Relaxed crystal structures

Cs3Mg2F7 (I4/mmm), relaxed in r2SCAN+rVV10:
{"group": "I4/mmm", "cell": {"a": 4.158, "c": 22.892}, "sites": [["Cs", "2a", 0, 0, 0], ["Cs", "4e", 0, 0, 0.1879], ["Mg", "4e", 0, 0, 0.4096], ["F", "2b", 0, 0, 0.5], ["F", "4e", 0, 0, 0.3236], ["F", "8g", 0, 0.5, 0.0921]]}

Cs2KCa2F7 (I4/mmm), relaxed in r2SCAN+rVV10:
{"group": "I4/mmm", "cell": {"a": 4.429, "c": 23.452}, "sites": [["K", "2a", 0, 0, 0], ["Cs", "4e", 0, 0, 0.1858], ["Ca", "4e", 0, 0, 0.4065], ["F", "2b", 0, 0, 0.5], ["F", "4e", 0, 0, 0.3106], ["F", "8g", 0, 0.5, 0.0902]]}
